Relaxed structures from a DFT study of interstitial H next to interstitial H in C (Fd-3m)

They can include metastable forms and reference structures, such as a clean host or a free molecule. Learned potentials proposed many of the starting structures, and made any amorphous part.

A periodic cell (C256H2), relaxed in HSE06:
258
Lattice="-7.0913 7.0913 7.0913 7.0913 -7.0913 7.0913 7.0913 7.0913 -7.0913" pbc="T T T"
C 6.271 6.272 -6.233
H 5.332 5.333 -5.304
C 7.135 5.326 -5.311
C 5.325 7.136 -5.311
C 6.271 4.404 -4.365
C 4.403 6.272 -4.365
C 3.548 3.549 -3.547
C 7.13 3.537 -3.507
C 5.325 5.326 -3.502
C 3.536 7.131 -3.507
C 2.661 2.662 -2.662
C 9.755 2.657 -2.656
C 2.656 9.756 -2.656
C 6.211 2.655 -2.649
C 4.432 4.433 -2.646
C 7.998 4.43 -2.639
C 2.654 6.212 -2.649
C 6.21 6.21 -2.642
C 4.429 7.999 -2.639
C 3.548 1.775 -1.775
C 7.094 1.768 -1.767
C 10.64 1.771 -1.771
C 1.774 3.549 -1.775
C 5.321 3.543 -1.766
C 8.875 3.544 -1.761
C 3.543 5.322 -1.766
C 7.097 5.316 -1.762
C 1.767 7.094 -1.767
C 5.316 7.098 -1.762
C 3.543 8.876 -1.761
C 1.771 10.64 -1.771
C 2.664 0.89 -0.889
C 6.207 0.884 -0.884
C 9.752 0.884 -0.884
C 0.89 2.664 -0.889
C 4.434 2.659 -0.885
C 7.981 2.657 -0.882
C 2.658 4.435 -0.885
C 6.206 4.43 -0.881
C 0.883 6.208 -0.884
C 4.429 6.207 -0.881
C 7.976 6.199 -0.883
C 2.656 7.982 -0.882
C 6.199 7.976 -0.883
C 0.884 9.753 -0.884
C 0.039 0.039 -0.009
C 3.549 0.002 -0.002
C 10.639 -0.001 0.003
C 1.784 1.785 -0.002
C 5.32 1.772 0.001
C 8.866 1.771 0.003
C 0.001 3.55 -0.002
C 3.548 3.549 0.001
C 7.092 3.544 0.003
C 1.771 5.321 0.001
C 5.316 5.317 0.003
C 8.864 5.316 0.003
C 3.543 7.093 0.003
C 7.08 7.081 0.002
C 1.771 8.866 0.003
C 5.315 8.865 0.003
C -0.001 10.64 0.003
C 2.664 -0.885 0.884
C 0.906 0.907 0.884
C 4.434 0.886 0.885
C 7.978 0.886 0.888
C 11.524 0.9 0.887
C -0.886 2.665 0.884
C 2.665 2.665 0.884
C 6.205 2.658 0.888
C 9.749 2.662 0.889
C 0.885 4.435 0.885
C 4.431 4.432 0.887
C 7.977 4.431 0.889
C 2.658 6.206 0.888
C 6.199 6.199 0.888
C 0.885 7.979 0.888
C 4.43 7.978 0.889
C 2.661 9.75 0.889
C 0.899 11.525 0.887
C 10.622 -1.716 1.829
C 1.783 0.006 1.77
C 5.32 -0.002 1.771
C 8.863 0.001 1.774
C 0.005 1.784 1.77
C 3.548 1.774 1.77
C 7.091 1.773 1.773
C 10.634 1.78 1.775
C 1.773 3.549 1.77
C 5.318 3.545 1.773
C 8.862 3.547 1.775
C -0.003 5.321 1.771
C 3.544 5.319 1.773
C 7.089 5.317 1.775
C 1.772 7.092 1.773
C 5.316 7.09 1.775
C 0 8.864 1.774
C 3.546 8.863 1.775
C -1.717 10.622 1.829
C 1.779 10.635 1.775
C 2.664 -2.661 2.66
C 0.903 -0.881 2.664
C 4.433 -0.892 2.653
C 7.977 -0.887 2.659
C -0.882 0.904 2.664
C 2.663 0.885 2.653
C 6.205 0.885 2.657
C 9.746 0.897 2.666
C -2.662 2.665 2.66
C 0.884 2.664 2.653
C 4.432 2.658 2.656
C 7.974 2.662 2.661
C -0.893 4.434 2.653
C 2.657 4.433 2.656
C 6.203 4.431 2.661
C 0.885 6.206 2.657
C 4.431 6.203 2.661
C 7.976 6.204 2.66
C -0.887 7.978 2.659
C 2.661 7.975 2.661
C 6.203 7.977 2.66
C 0.896 9.747 2.666
C 3.549 -3.547 3.547
C 5.32 -1.775 3.543
C 8.863 -1.772 3.547
C 0.001 0.002 3.547
C 3.548 -0.011 3.535
C 7.091 0 3.545
C 1.768 1.769 3.535
C 5.317 1.769 3.541
C 8.858 1.779 3.548
C -3.548 3.55 3.547
C -0.011 3.548 3.535
C 3.541 3.542 3.54
C 7.087 3.547 3.547
C -1.775 5.321 3.543
C 1.768 5.317 3.541
C 5.316 5.317 3.546
C -0.001 7.091 3.545
C 3.546 7.088 3.547
C -1.772 8.864 3.546
C 1.778 8.859 3.548
C 1.783 -1.775 3.551
C -1.776 1.784 3.551
C 6.207 -4.429 4.429
C 4.434 -2.66 4.431
C 7.978 -2.657 4.431
C 2.663 -0.892 4.43
C 6.205 -0.888 4.431
C 0.883 0.884 4.429
C 4.428 0.867 4.412
C 7.974 0.889 4.434
C 2.648 2.649 4.413
C -0.893 2.664 4.43
C 6.199 2.659 4.433
C -2.661 4.435 4.431
C 0.866 4.429 4.412
C 4.427 4.428 4.429
C 7.977 4.434 4.433
C -4.43 6.208 4.429
C -0.889 6.206 4.431
C 2.658 6.2 4.433
C 6.204 6.205 4.432
C -2.658 7.979 4.431
C 0.888 7.975 4.434
C 4.433 7.977 4.433
C 7.094 -5.312 5.313
C 5.32 -3.544 5.317
C 3.548 -1.775 5.319
C 7.091 -1.772 5.318
C 1.768 -0.01 5.314
C 5.317 -0.004 5.314
C 3.538 1.735 5.28
C -0.011 1.769 5.314
C 7.087 1.775 5.32
C -1.776 3.549 5.319
C 1.734 3.538 5.28
C 5.302 3.539 5.317
C -3.545 5.321 5.317
C -0.005 5.317 5.314
C 3.538 5.303 5.317
C 7.092 5.32 5.317
C -5.313 7.094 5.313
C -1.773 7.092 5.318
C 1.774 7.087 5.32
C 5.319 7.093 5.318
C 6.211 -6.194 6.2
C 4.434 -4.43 6.204
C 2.665 -2.661 6.211
C 6.205 -2.658 6.204
C 4.432 -0.889 6.203
C 2.648 0.868 6.194
C 6.199 0.887 6.204
C 0.867 2.649 6.194
C 4.4 2.61 6.155
C -2.662 2.665 6.211
C -4.431 4.435 6.204
C -0.89 4.433 6.203
C 2.609 4.401 6.155
C 6.201 4.432 6.207
C -6.195 6.212 6.2
C -2.658 6.206 6.204
C 0.886 6.2 6.204
C 4.431 6.202 6.207
C 3.385 3.386 6.931
C 5.321 -5.311 7.089
C 3.548 -3.545 7.094
C 5.318 -1.772 7.09
C 3.541 -0.006 7.087
C 7.087 0.002 7.092
C 1.734 1.735 7.084
C 5.302 1.772 7.084
C -3.545 3.549 7.094
C -0.006 3.542 7.087
C -5.312 5.322 7.089
C -1.773 5.319 7.09
C 1.771 5.303 7.084
C 5.375 5.375 7.076
C 0.001 7.088 7.092
H 3.971 3.972 7.517
C 2.609 2.61 7.946
C 4.431 -2.658 7.977
C 2.657 -0.889 7.978
C 6.203 -0.885 7.977
C 0.866 0.867 7.974
C 4.427 0.884 7.973
C -0.89 2.658 7.978
C 6.201 2.662 7.977
C -2.659 4.432 7.977
C 0.883 4.428 7.973
C -0.885 6.203 7.977
C 2.661 6.202 7.977
C 4.749 4.75 8.295
C 3.538 1.772 8.848
C 1.771 3.539 8.848
C 5.316 -3.542 8.862
C 3.544 -1.772 8.864
C 1.768 -0.004 8.863
C 5.316 0.001 8.862
C -0.005 1.769 8.863
C -1.773 3.545 8.864
C -3.543 5.317 8.862
C 0 5.317 8.862
C 4.431 -0.885 9.749
C 2.658 0.887 9.745
C 0.886 2.659 9.745
C 4.431 2.662 9.747
C -0.885 4.431 9.749
C 2.661 4.432 9.747
C 2.658 -2.658 9.751
C -2.658 2.658 9.751
C 1.772 -1.772 10.637
C -0.001 0 10.637
C 3.546 0.002 10.633
C -1.773 1.773 10.637
C 1.774 1.775 10.633
C 0.001 3.547 10.633
C 0.888 0.889 11.52

A periodic cell (C256H2), relaxed in DD-r2SCAN (17.3% exact exchange):
258
Lattice="-7.0913 7.0913 7.0913 7.0913 -7.0913 7.0913 7.0913 7.0913 -7.0913" pbc="T T T"
C 6.27 6.271 -6.234
H 5.326 5.327 -5.31
C 7.134 5.326 -5.311
C 5.324 7.136 -5.311
C 6.27 4.403 -4.365
C 4.402 6.271 -4.365
C 3.547 3.548 -3.546
C 7.129 3.537 -3.507
C 5.324 5.326 -3.501
C 3.536 7.13 -3.507
C 2.66 2.661 -2.662
C 9.754 2.657 -2.655
C 2.655 9.755 -2.655
C 6.21 2.655 -2.649
C 4.432 4.433 -2.646
C 7.997 4.429 -2.639
C 2.653 6.212 -2.649
C 6.208 6.21 -2.642
C 4.428 7.998 -2.639
C 3.547 1.775 -1.774
C 7.093 1.767 -1.767
C 10.639 1.771 -1.771
C 1.773 3.549 -1.774
C 5.32 3.543 -1.766
C 8.874 3.544 -1.761
C 3.542 5.321 -1.766
C 7.096 5.316 -1.762
C 1.766 7.094 -1.767
C 5.315 7.097 -1.762
C 3.543 8.876 -1.761
C 1.77 10.64 -1.771
C 2.663 0.89 -0.889
C 6.206 0.883 -0.884
C 9.751 0.884 -0.884
C 0.889 2.664 -0.889
C 4.433 2.658 -0.884
C 7.98 2.657 -0.881
C 2.657 4.434 -0.884
C 6.205 4.43 -0.881
C 4.428 6.206 -0.881
C 7.975 6.199 -0.882
C 2.655 7.981 -0.881
C 6.197 7.976 -0.882
C 0.882 9.753 -0.884
C 0.037 0.039 -0.008
C 3.548 0.001 -0.002
C 10.639 -0.001 0.003
C 1.783 1.784 -0.001
C 5.319 1.771 0.001
C 8.865 1.771 0.003
C 3.547 3.548 0.001
C 7.091 3.543 0.004
C 1.77 5.32 0.001
C 5.315 5.316 0.004
C 8.863 5.315 0.003
C 3.542 7.093 0.004
C 7.079 7.08 0.003
C 1.77 8.866 0.003
C 5.314 8.865 0.003
C -0.003 10.64 0.003
C 2.663 -0.885 0.884
C 0.905 0.907 0.884
C 4.433 0.886 0.885
C 7.977 0.886 0.888
C 11.523 0.899 0.888
C 2.664 2.665 0.884
C 6.204 2.658 0.888
C 9.748 2.661 0.889
C 0.884 4.435 0.885
C 4.43 4.432 0.887
C 7.976 4.431 0.889
C 2.657 6.205 0.888
C 6.198 6.199 0.888
C 0.884 7.978 0.888
C 4.429 7.977 0.889
C 2.66 9.75 0.889
C 0.898 11.524 0.888
C 10.62 -1.717 1.829
C 1.782 0.006 1.771
C 5.319 -0.002 1.771
C 8.862 0.001 1.774
C 0.004 1.783 1.771
C 3.547 1.773 1.77
C 7.09 1.772 1.774
C 10.633 1.78 1.776
C 1.772 3.549 1.77
C 5.317 3.545 1.773
C 8.861 3.546 1.775
C -0.004 5.32 1.771
C 3.543 5.318 1.773
C 7.088 5.316 1.775
C 1.771 7.091 1.774
C 5.315 7.089 1.775
C -0.001 8.863 1.774
C 3.545 8.862 1.775
C -1.718 10.622 1.829
C 1.778 10.634 1.776
C 2.663 -2.662 2.661
C 0.902 -0.882 2.664
C 4.432 -0.892 2.654
C 7.976 -0.887 2.659
C -0.883 0.903 2.664
C 2.662 0.885 2.654
C 6.204 0.885 2.658
C 9.745 0.897 2.666
C 0.883 2.663 2.654
C 4.431 2.657 2.656
C 7.973 2.661 2.662
C -0.894 4.434 2.654
C 2.656 4.432 2.656
C 6.202 4.431 2.661
C 9.748 4.433 2.66
C 0.884 6.205 2.658
C 4.43 6.203 2.661
C 7.975 6.203 2.66
C -0.888 7.978 2.659
C 2.66 7.974 2.662
C 6.202 7.976 2.66
C 0.895 9.746 2.666
C 4.432 9.749 2.66
C 3.548 -3.548 3.547
C 5.319 -1.775 3.544
C 8.862 -1.772 3.547
C 0 0.001 3.547
C 3.547 -0.011 3.535
C 7.09 0 3.546
C 1.767 1.768 3.535
C 5.316 1.768 3.542
C 8.858 1.779 3.549
C -0.012 3.548 3.535
C 3.54 3.541 3.54
C 7.086 3.546 3.548
C -1.776 5.32 3.544
C 1.767 5.317 3.542
C 5.315 5.316 3.547
C -0.002 7.091 3.546
C 3.545 7.088 3.548
C 7.09 7.091 3.546
C -1.773 8.863 3.547
C 1.777 8.859 3.549
C 1.782 -1.775 3.552
C -1.777 1.783 3.552
C 6.206 -4.43 4.429
C 4.433 -2.661 4.432
C 7.977 -2.658 4.432
C 2.662 -0.893 4.431
C 6.204 -0.888 4.431
C 0.882 0.883 4.429
C 4.427 0.867 4.413
C 7.973 0.888 4.434
C 2.647 2.648 4.413
C -0.894 2.663 4.431
C 6.198 2.658 4.433
C -2.662 4.435 4.432
C 0.866 4.428 4.413
C 4.426 4.427 4.43
C 7.976 4.434 4.433
C -0.89 6.205 4.431
C 2.657 6.2 4.433
C 6.203 6.204 4.432
C -2.659 7.978 4.432
C 0.887 7.974 4.434
C 4.432 7.977 4.433
C 7.093 -5.313 5.314
C 5.319 -3.545 5.317
C 3.547 -1.776 5.319
C 7.09 -1.772 5.318
C 1.767 -0.011 5.314
C 5.316 -0.005 5.314
C 3.537 1.735 5.281
C -0.012 1.768 5.314
C 7.086 1.774 5.32
C -1.777 3.549 5.319
C 1.734 3.538 5.281
C 5.301 3.538 5.317
C -3.546 5.32 5.317
C -0.006 5.317 5.314
C 3.537 5.302 5.317
C 7.091 5.319 5.318
C -5.314 7.094 5.314
C -1.773 7.091 5.318
C 1.773 7.087 5.32
C 5.318 7.092 5.318
C 6.21 -6.195 6.201
C 4.433 -4.43 6.204
C 2.664 -2.662 6.211
C 6.204 -2.658 6.204
C 4.431 -0.89 6.203
C 7.973 -0.884 6.207
C 2.647 0.867 6.194
C 6.198 0.887 6.204
C 0.866 2.648 6.194
C 4.398 2.61 6.156
C -2.663 2.665 6.211
C -4.432 4.434 6.204
C -0.891 4.432 6.203
C 2.609 4.399 6.156
C 6.2 4.431 6.208
C -6.196 6.212 6.201
C -2.659 6.205 6.204
C 0.886 6.2 6.204
C 4.43 6.201 6.208
C 3.385 3.386 6.933
C 5.32 -5.312 7.089
C 3.547 -3.545 7.094
C 7.091 -3.542 7.089
C 5.317 -1.773 7.091
C 3.54 -0.006 7.087
C 7.086 0.002 7.092
C 1.734 1.735 7.084
C 5.301 1.771 7.085
C -3.546 3.548 7.094
C -0.008 3.541 7.087
C -5.313 5.321 7.089
C -1.774 5.318 7.091
C 1.77 5.302 7.085
C 5.373 5.375 7.076
C 0 7.088 7.092
H 3.97 3.971 7.517
C 2.609 2.61 7.945
C 6.205 -4.427 7.976
C 4.43 -2.659 7.978
C 2.656 -0.89 7.978
C 6.202 -0.885 7.977
C 0.866 0.867 7.974
C 4.426 0.884 7.973
C -0.891 2.657 7.978
C 6.2 2.662 7.977
C -2.66 4.432 7.978
C 0.882 4.427 7.973
C -0.886 6.203 7.977
C 2.661 6.201 7.977
C 4.746 4.748 8.294
C 3.537 1.771 8.848
C 1.77 3.538 8.848
C 5.315 -3.542 8.862
C 3.543 -1.773 8.864
C 1.767 -0.005 8.863
C 5.315 0.001 8.862
C -0.006 1.768 8.863
C -1.774 3.545 8.864
C -3.544 5.316 8.862
C -0.001 5.316 8.862
C 4.43 -0.885 9.749
C 2.657 0.887 9.746
C 0.886 2.658 9.746
C 4.43 2.662 9.747
C -0.886 4.431 9.749
C 2.661 4.431 9.747
C 4.428 -4.427 9.752
C 3.542 -3.542 10.639
C 1.771 -1.772 10.637
C 3.545 0.002 10.634
C -1.773 1.772 10.637
C 1.773 1.774 10.633
C 0 3.546 10.634
C 2.66 -0.884 11.52
C 0.887 0.888 11.52

A periodic cell (C256H2), relaxed in r2SCAN:
258
Lattice="-7.1195 7.1195 7.1195 7.1195 -7.1195 7.1195 7.1195 7.1195 -7.1195" pbc="T T T"
C 6.295 6.297 -6.259
H 5.345 5.346 -5.332
C 7.164 5.347 -5.332
C 5.346 7.165 -5.332
C 6.295 4.42 -4.382
C 4.419 6.297 -4.382
C 3.561 3.563 -3.561
C 7.157 3.551 -3.521
C 5.346 5.347 -3.514
C 3.55 7.158 -3.521
C 2.671 2.672 -2.672
C 6.235 2.665 -2.659
C 9.793 2.667 -2.666
C 4.449 4.451 -2.656
C 2.664 6.237 -2.659
C 6.233 6.234 -2.653
C 2.666 9.794 -2.666
C 8.028 4.446 -2.649
C 4.445 8.03 -2.649
C 3.561 1.782 -1.781
C 7.121 1.774 -1.774
C 10.681 1.778 -1.778
C 1.78 3.563 -1.781
C 5.341 3.557 -1.772
C 8.91 3.558 -1.768
C 3.556 5.342 -1.772
C 7.124 5.337 -1.769
C 1.773 7.122 -1.774
C 5.336 7.125 -1.769
C 3.557 8.911 -1.768
C 1.777 10.682 -1.778
C 2.673 0.894 -0.892
C 6.231 0.887 -0.887
C 9.79 0.887 -0.887
C 0.892 2.675 -0.892
C 4.451 2.669 -0.888
C 8.012 2.667 -0.885
C 6.23 4.447 -0.884
C 2.668 4.452 -0.888
C 4.446 6.231 -0.884
C 8.006 6.223 -0.886
C 2.666 8.013 -0.885
C 6.222 8.008 -0.886
C 0.886 9.792 -0.887
C 0.037 0.039 -0.008
C 3.562 0.001 -0.002
C 10.681 -0.001 0.003
C 1.79 1.791 -0.001
C 5.34 1.778 0.001
C 8.9 1.778 0.003
C 3.561 3.562 0.001
C 7.12 3.557 0.004
C 1.777 5.342 0.001
C 5.336 5.337 0.004
C 8.899 5.336 0.003
C 3.556 7.121 0.004
C 7.107 7.108 0.003
C 1.777 8.901 0.003
C 5.335 8.9 0.003
C -0.003 10.682 0.003
C 2.674 -0.889 0.888
C 0.909 0.91 0.887
C 4.451 0.889 0.889
C 8.009 0.889 0.892
C 11.569 0.903 0.891
C 2.674 2.675 0.888
C 6.229 2.668 0.892
C 9.787 2.672 0.893
C 4.448 4.449 0.891
C 8.007 4.448 0.893
C 0.888 4.452 0.889
C 2.667 6.23 0.892
C 6.222 6.224 0.892
C 0.888 8.01 0.892
C 4.447 8.009 0.893
C 2.67 9.788 0.893
C 0.902 11.57 0.891
C 10.662 -1.723 1.837
C 1.789 0.006 1.778
C 5.34 -0.002 1.778
C 8.897 0.001 1.781
C 0.005 1.791 1.778
C 3.561 1.78 1.777
C 7.118 1.779 1.781
C 10.675 1.787 1.783
C 1.779 3.563 1.777
C 5.338 3.559 1.78
C 8.896 3.561 1.782
C -0.004 5.341 1.778
C 3.557 5.339 1.78
C 7.116 5.337 1.782
C 1.778 7.119 1.781
C 5.336 7.117 1.782
C 0 8.898 1.781
C 3.559 8.898 1.782
C -1.725 10.663 1.837
C 1.786 10.676 1.783
C 2.674 -2.672 2.671
C 0.906 -0.885 2.675
C 4.45 -0.896 2.664
C 8.008 -0.89 2.67
C -0.886 0.907 2.675
C 2.672 0.888 2.664
C 6.229 0.888 2.668
C 9.783 0.9 2.677
C 0.887 2.673 2.664
C 4.449 2.668 2.667
C 8.005 2.672 2.672
C 2.667 4.45 2.667
C 6.226 4.449 2.672
C -0.897 4.451 2.664
C 0.887 6.23 2.668
C 4.447 6.228 2.672
C 8.007 6.228 2.671
C -0.892 8.009 2.67
C 2.671 8.006 2.672
C 6.226 8.008 2.671
C 0.899 9.785 2.677
C 3.561 -0.011 3.549
C 1.774 1.775 3.549
C -0.012 3.562 3.549
C 3.562 -3.562 3.561
C 1.789 -1.782 3.566
C 5.34 -1.782 3.558
C 8.897 -1.779 3.561
C 0 0.001 3.561
C 7.118 0 3.56
C -1.784 1.791 3.566
C 5.337 1.775 3.556
C 8.893 1.786 3.563
C 3.554 3.555 3.554
C 7.114 3.56 3.562
C -1.783 5.341 3.558
C 1.774 5.338 3.556
C 5.336 5.337 3.561
C -0.002 7.119 3.56
C 3.559 7.116 3.562
C 7.118 7.119 3.56
C -1.78 8.898 3.561
C 1.784 8.894 3.563
C 6.231 -4.448 4.447
C 4.451 -2.671 4.449
C 8.009 -2.668 4.449
C 2.672 -0.896 4.448
C 6.229 -0.892 4.449
C 0.885 0.887 4.447
C 4.444 0.87 4.43
C -0.897 2.673 4.448
C 2.657 2.658 4.43
C 0.869 4.446 4.43
C 4.443 4.445 4.447
C -2.673 4.452 4.449
C -0.893 6.23 4.449
C -2.669 8.01 4.449
C 8.005 0.892 4.452
C 6.223 2.669 4.451
C 8.007 4.451 4.451
C 2.667 6.224 4.451
C 6.228 6.229 4.45
C 0.891 8.006 4.452
C 4.45 8.009 4.451
C 7.121 -5.334 5.335
C 5.34 -3.559 5.338
C 3.561 -1.783 5.341
C 7.118 -1.779 5.339
C 1.774 -0.011 5.335
C 5.337 -0.005 5.335
C 3.551 1.742 5.302
C -0.012 1.775 5.335
C 7.114 1.781 5.341
C -1.784 3.563 5.341
C 1.74 3.552 5.302
C 5.322 3.553 5.339
C -3.56 5.342 5.338
C -0.006 5.338 5.335
C 3.551 5.323 5.339
C 7.119 5.34 5.339
C -5.335 7.122 5.335
C -1.78 7.119 5.339
C 1.78 7.115 5.341
C 5.339 7.12 5.339
C 6.235 -6.219 6.225
C 4.451 -4.448 6.229
C 2.674 -2.672 6.236
C 6.229 -2.669 6.229
C 4.449 -0.893 6.228
C 8.005 -0.888 6.232
C 2.657 0.87 6.218
C 6.223 0.89 6.229
C 4.415 2.621 6.181
C -2.674 2.675 6.236
C 0.869 2.658 6.218
C -0.894 4.45 6.228
C 2.619 4.416 6.181
C 6.225 4.449 6.233
C -4.449 4.452 6.229
C -6.22 6.237 6.225
C -2.67 6.23 6.229
C 0.889 6.224 6.229
C 4.448 6.226 6.233
C 3.398 3.399 6.96
C 5.341 -5.333 7.117
C 3.561 -3.559 7.122
C 7.12 -3.556 7.118
C 5.338 -1.78 7.119
C 3.554 -0.007 7.115
C 7.114 0.002 7.12
C 1.74 1.742 7.112
C 5.322 1.778 7.113
C -3.56 3.562 7.122
C -0.008 3.555 7.115
C -5.334 5.342 7.117
C -1.781 5.339 7.119
C 1.777 5.323 7.113
C 5.395 5.396 7.104
C 0 7.116 7.12
H 3.987 3.988 7.548
C 6.23 -4.444 8.007
C 4.448 -2.669 8.009
C 2.667 -0.893 8.01
C 6.226 -0.889 8.009
C 0.869 0.87 8.006
C 4.443 0.887 8.005
C 2.619 2.621 7.976
C -0.894 2.668 8.01
C 6.225 2.672 8.01
C -2.67 4.449 8.009
C 0.886 4.445 8.005
C -0.89 6.228 8.009
C 2.671 6.226 8.01
C 4.762 4.763 8.323
C 5.336 -3.556 8.897
C 3.557 -1.78 8.9
C 1.774 -0.005 8.898
C 5.336 0 8.898
C -0.006 1.775 8.898
C 3.551 1.778 8.884
C -1.781 3.559 8.9
C 1.777 3.553 8.884
C -3.558 5.337 8.897
C -0.001 5.337 8.898
C 4.446 -4.444 9.791
C 2.667 -2.669 9.79
C 4.447 -0.889 9.788
C 2.667 0.89 9.784
C -2.67 2.668 9.79
C 0.889 2.669 9.784
C 4.448 2.672 9.786
C -0.89 4.449 9.788
C 2.671 4.449 9.786
C 3.556 -3.556 10.681
C 1.778 -1.779 10.679
C 3.559 0.002 10.676
C -1.78 1.779 10.679
C 1.78 1.781 10.675
C 0 3.56 10.676
C 2.671 -0.888 11.566
C 0.891 0.892 11.566
